Relaxed crystal structures

Sr3Cr2S6 (R-3c), relaxed in r2SCAN:
{"group": "R-3c", "cell": {"a": 11.398, "c": 12.635}, "sites": [["Sr", "18e", 0.3876, 0, 0.25], ["Cr", "6a", 0, 0, 0.25], ["Cr", "6b", 0, 0, 0], ["S", "36f", 0.0335, 0.1784, 0.3792]]}

Ba3Cr2Se6 (R-3c), relaxed in r2SCAN:
{"group": "R-3c", "cell": {"a": 12.386, "c": 13.44}, "sites": [["Ba", "18e", 0.3888, 0, 0.25], ["Cr", "6a", 0, 0, 0.25], ["Cr", "6b", 0, 0, 0], ["Se", "36f", 0.0335, 0.174, 0.378]]}

Ra3Cr2Se6 (R-3c), relaxed in r2SCAN:
{"group": "R-3c", "cell": {"a": 12.681, "c": 13.538}, "sites": [["Ra", "18e", 0.3875, 0, 0.25], ["Cr", "6a", 0, 0, 0.25], ["Cr", "6b", 0, 0, 0], ["Se", "36f", 0.0326, 0.17, 0.3777]]}

Ra3Cr2S6 (R-3c), relaxed in r2SCAN:
{"group": "R-3c", "cell": {"a": 12.199, "c": 12.91}, "sites": [["Ra", "18e", 0.3842, 0, 0.25], ["Cr", "6a", 0, 0, 0.25], ["Cr", "6b", 0, 0, 0], ["S", "36f", 0.0311, 0.1668, 0.378]]}
